Relaxed structures: P-31m InSiTe3(0001) on I4/mmm Ba4Sb2O(001)

3 cells of InSiTe3(0001) on 5 of Ba4Sb2O(001), with [11-20] along [1-10]; the film is strained by +4.9% and +0.9% in the plane and −2.1% along its normal. The learned potential PET-MAD placed the film on the substrate, for up to three pairs of terminations. DFT then relaxed up to 6 Å on each side of the interface, with the rest of the substrate held and the rest of the film rigid, and the same atoms of each slab alone.

The interface (60 Ba, 24 In, 15 O, 30 Sb, 24 Si and 72 Te atoms), relaxed in r2SCAN+rVV10:
225
Lattice="5.2513 5.2513 0 -15.7538 10.5025 0 0 0 67.2" pbc="T T F"
Ba 0 0.003 7.359
Ba -5.251 5.254 7.359
Ba 0 5.254 7.359
Ba -10.503 10.506 7.359
Ba -5.251 10.506 7.359
Sb -2.625 2.626 7.925
Sb 2.627 2.626 7.925
Sb -7.876 7.878 7.925
Sb -2.625 7.878 7.925
Sb -7.876 13.129 7.925
O -5.246 5.254 9.994
O 0.006 5.254 9.994
O -15.748 10.505 9.994
O -10.497 10.505 9.994
O -5.246 10.505 9.994
Ba 0.003 2.629 10.345
Ba -2.628 5.251 10.343
Ba 2.623 5.251 10.343
Ba -10.5 7.88 10.345
Ba -5.248 7.88 10.345
Ba 0.003 7.88 10.345
Ba -13.131 10.502 10.343
Ba -7.879 10.502 10.343
Ba -2.628 10.502 10.343
Ba -10.5 13.131 10.345
Sb -2.626 2.626 12.98
Sb 2.626 2.626 12.98
Sb -7.877 7.877 12.98
Sb -2.626 7.877 12.98
Sb -7.877 13.128 12.98
Ba 0 0 13.58
Ba -5.251 5.251 13.58
Ba 0 5.251 13.58
Ba -10.502 10.502 13.58
Ba -5.251 10.502 13.58
Ba -2.626 2.626 16.479
Ba 2.626 2.626 16.479
Ba -7.877 7.877 16.479
Ba -2.626 7.877 16.479
Ba -7.877 13.128 16.479
Sb 0 0 17.079
Sb -5.251 5.251 17.079
Sb 0 5.251 17.079
Sb -10.502 10.502 17.079
Sb -5.251 10.502 17.079
O -2.626 2.626 19.587
Ba 0 2.626 19.587
O 2.626 2.626 19.587
Ba -7.877 5.251 19.587
Ba -2.626 5.251 19.587
Ba 2.626 5.251 19.587
Ba -10.502 7.877 19.587
O -7.877 7.877 19.587
Ba -5.251 7.877 19.587
O -2.626 7.877 19.587
Ba 0 7.877 19.587
Ba -13.128 10.502 19.587
Ba -7.877 10.502 19.587
Ba -10.502 13.128 19.587
O -7.877 13.128 19.587
Sb 0 0 22.095
Sb -5.251 5.251 22.095
Sb 0 5.251 22.095
Sb -10.502 10.502 22.095
Sb -5.251 10.502 22.095
Ba -2.626 2.626 22.695
Ba 2.626 2.626 22.695
Ba -7.877 7.877 22.695
Ba -2.626 7.877 22.695
Ba -7.877 13.128 22.695
Ba 0 0 25.594
Ba -5.251 5.251 25.594
Ba 0 5.251 25.594
Ba -10.502 10.502 25.594
Ba -5.251 10.502 25.594
Sb -2.626 2.626 26.194
Sb 2.626 2.626 26.194
Sb -7.877 7.877 26.194
Sb -2.626 7.877 26.194
Sb -7.877 13.128 26.194
O 0.004 0.004 28.344
O -5.256 5.252 28.31
O 0.005 5.254 28.344
O -10.501 10.496 28.31
O -5.251 10.501 28.308
Ba 0 7.879 28.646
Ba -13.125 10.501 28.646
Ba 0.007 2.637 28.658
Ba -7.879 5.252 28.652
Ba -2.636 5.255 28.677
Ba 2.639 5.257 28.657
Ba -10.5 7.873 28.651
Ba -5.256 7.878 28.7
Ba -7.874 10.496 28.698
Ba -10.497 13.116 28.676
Sb -2.621 2.647 31.179
Sb -7.88 7.871 31.193
Sb -2.619 7.858 31.186
Sb -13.103 13.13 31.179
Sb -7.893 13.13 31.183
Ba 0.015 0.068 32.043
Ba 0.073 5.262 32.043
Ba -10.63 10.408 32.149
Ba -5.342 5.12 32.153
Ba -5.145 10.607 32.179
Te 0.405 7.384 34.925
Te -10.644 7.987 34.924
Te -2.513 10.351 34.927
Te -13.618 10.9 34.925
Te -0.715 3.328 34.952
Te 3.332 4.533 34.953
Te -3.663 6.281 35.039
Te -9.472 12.085 35.036
Te -6.549 9.192 35.105
Si -1.309 5.67 35.688
Si -8.308 7.439 35.66
Si -10.08 14.438 35.687
In 1.509 2.736 36.92
In 2.742 6.755 36.925
In -5.368 4.538 36.962
In -4.246 8.576 37.029
In -11.21 10.378 36.964
In -7.173 11.502 37.021
Si -1.327 5.642 38.005
Si -8.312 7.436 37.98
Si -10.106 14.419 38.004
Te -3.012 3.884 38.739
Te -1.885 7.984 38.749
Te -11.867 12.738 38.738
Te -7.766 13.857 38.748
Te -0.164 0.996 38.755
Te 1.001 5.078 38.757
Te -6.002 6.85 38.795
Te -8.893 9.746 38.795
Te -4.772 10.977 38.765
Te -0.686 3.367 42.066
Te 3.371 4.56 42.067
Te -3.631 6.311 42.067
Te 0.461 7.455 42.084
Te -10.633 8.061 42.067
Te -6.541 9.205 42.084
Te -2.436 10.369 42.066
Te -13.542 10.956 42.084
Te -9.438 12.119 42.066
Si -1.278 5.719 42.772
Si -8.28 7.469 42.772
Si -10.03 14.471 42.772
In 1.621 2.805 43.93
In -5.38 4.555 43.93
In 2.807 6.864 43.931
In -4.195 8.614 43.931
In -11.196 10.365 43.931
In -7.131 11.557 43.93
Si -1.29 5.71 45.084
Si -8.292 7.461 45.084
Si -10.042 14.462 45.084
Te -0.131 1.063 45.79
Te -3.026 3.973 45.777
Te 1.063 5.118 45.796
Te -5.939 6.869 45.796
Te -1.881 8.065 45.79
Te -8.883 9.815 45.79
Te -4.777 10.975 45.777
Te -11.778 12.726 45.777
Te -7.689 13.87 45.796
Te -0.686 3.367 49.124
Te 3.371 4.56 49.124
Te -3.631 6.311 49.124
Te 0.461 7.455 49.142
Te -10.633 8.061 49.124
Te -6.541 9.205 49.142
Te -2.436 10.369 49.124
Te -13.542 10.956 49.142
Te -9.438 12.119 49.124
Si -1.278 5.719 49.829
Si -8.28 7.469 49.829
Si -10.03 14.471 49.829
In 1.621 2.805 50.988
In -5.38 4.555 50.988
In 2.807 6.864 50.989
In -4.195 8.614 50.989
In -11.196 10.365 50.989
In -7.131 11.557 50.988
Si -1.29 5.71 52.142
Si -8.292 7.461 52.142
Si -10.042 14.462 52.142
Te -0.131 1.063 52.847
Te -3.026 3.973 52.835
Te -1.881 8.065 52.847
Te -8.883 9.815 52.847
Te -4.777 10.975 52.835
Te -11.778 12.726 52.835
Te 1.063 5.118 52.853
Te -5.939 6.869 52.853
Te -7.689 13.87 52.853
Te -0.686 3.367 56.182
Te 3.371 4.56 56.182
Te -3.631 6.311 56.182
Te 0.461 7.455 56.2
Te -10.633 8.061 56.182
Te -6.541 9.205 56.2
Te -2.436 10.369 56.182
Te -13.542 10.956 56.2
Te -9.438 12.119 56.182
Si -1.276 5.721 56.882
Si -8.278 7.471 56.882
Si -10.028 14.473 56.882
In 1.619 2.805 58.036
In -5.383 4.556 58.036
In 2.812 6.863 58.038
In -4.19 8.614 58.038
In -11.192 10.364 58.038
In -7.133 11.557 58.036
Si -1.292 5.708 59.182
Si -8.294 7.459 59.182
Si -10.045 14.46 59.182
Te -0.138 1.057 59.889
Te -3.03 3.968 59.857
Te 1.057 5.108 59.892
Te -5.945 6.859 59.892
Te -1.888 8.058 59.889
Te -8.89 9.809 59.889
Te -4.78 10.97 59.857
Te -11.782 12.72 59.857
Te -7.695 13.86 59.892

The strained slab of P-31m InSiTe3(0001) alone (24 In, 24 Si and 72 Te atoms), relaxed in r2SCAN+rVV10:
120
Lattice="5.2513 5.2513 0 -15.7538 10.5025 0 0 0 38.4" pbc="T T F"
Te -0.699 3.37 6.78
Te 3.366 4.556 6.782
Te -3.636 6.307 6.783
Te 0.45 7.454 6.807
Te -10.637 8.058 6.782
Te -6.552 9.205 6.807
Te -2.449 10.372 6.781
Te -13.553 10.957 6.806
Te -9.45 12.122 6.78
Si -1.291 5.714 7.496
Si -8.293 7.465 7.496
Si -10.043 14.467 7.496
In 1.607 2.797 8.639
In -5.395 4.547 8.639
In 2.795 6.863 8.639
In -4.206 8.614 8.639
In -11.208 10.364 8.639
In -7.145 11.55 8.639
Si -1.31 5.694 9.802
Si -8.311 7.446 9.802
Si -10.062 14.447 9.802
Te -0.15 1.047 10.499
Te -3.051 3.954 10.488
Te 1.044 5.104 10.498
Te -5.958 6.854 10.498
Te -1.901 8.047 10.499
Te -8.902 9.799 10.499
Te -4.801 10.956 10.488
Te -11.803 12.707 10.488
Te -7.708 13.857 10.498
Te -0.692 3.366 13.753
Te 3.364 4.559 13.753
Te -3.637 6.31 13.753
Te 0.455 7.454 13.771
Te -10.639 8.06 13.753
Te -6.547 9.204 13.771
Te -2.442 10.367 13.753
Te -13.549 10.954 13.771
Te -9.444 12.118 13.753
Si -1.285 5.717 14.458
Si -8.286 7.468 14.458
Si -10.037 14.47 14.458
In 1.615 2.804 15.617
In -5.387 4.554 15.617
In 2.801 6.862 15.618
In -4.201 8.613 15.618
In -11.203 10.363 15.618
In -7.137 11.556 15.617
Si -1.297 5.709 16.771
Si -8.298 7.459 16.771
Si -10.049 14.461 16.771
Te -0.137 1.062 17.476
Te -3.033 3.972 17.463
Te 1.057 5.117 17.482
Te -5.945 6.867 17.482
Te -1.888 8.064 17.476
Te -8.889 9.814 17.476
Te -4.783 10.974 17.463
Te -11.785 12.724 17.463
Te -7.695 13.869 17.482
Te -0.692 3.366 20.811
Te 3.364 4.559 20.811
Te -3.637 6.31 20.811
Te 0.455 7.454 20.828
Te -10.639 8.06 20.811
Te -6.547 9.204 20.828
Te -2.442 10.367 20.811
Te -13.549 10.954 20.828
Te -9.444 12.118 20.811
Si -1.285 5.717 21.516
Si -8.286 7.468 21.516
Si -10.037 14.47 21.516
In 1.615 2.804 22.674
In -5.387 4.554 22.674
In 2.801 6.862 22.676
In -4.201 8.613 22.676
In -11.203 10.363 22.676
In -7.137 11.556 22.674
Si -1.297 5.709 23.828
Si -8.298 7.459 23.828
Si -10.049 14.461 23.828
Te -0.137 1.062 24.534
Te -3.033 3.972 24.521
Te 1.057 5.117 24.54
Te -5.945 6.867 24.54
Te -1.888 8.064 24.534
Te -8.889 9.814 24.534
Te -4.783 10.974 24.521
Te -11.785 12.724 24.521
Te -7.695 13.869 24.54
Te -0.692 3.366 27.868
Te 3.364 4.559 27.868
Te -3.637 6.31 27.868
Te 0.455 7.454 27.886
Te -10.639 8.06 27.868
Te -6.547 9.204 27.886
Te -2.442 10.367 27.868
Te -13.549 10.954 27.886
Te -9.444 12.118 27.868
Si -1.283 5.72 28.568
Si -8.285 7.47 28.568
Si -10.035 14.472 28.568
In 1.612 2.804 29.722
In -5.389 4.554 29.722
In 2.805 6.862 29.725
In -4.197 8.612 29.725
In -11.198 10.363 29.725
In -7.14 11.556 29.722
Si -1.299 5.707 30.869
Si -8.301 7.458 30.869
Si -10.051 14.459 30.869
Te -3.036 3.967 31.543
Te -4.787 10.969 31.543
Te -11.788 12.719 31.543
Te -0.145 1.056 31.576
Te 1.05 5.107 31.579
Te -5.951 6.857 31.579
Te -1.895 8.057 31.576
Te -8.897 9.808 31.576
Te -7.702 13.859 31.579
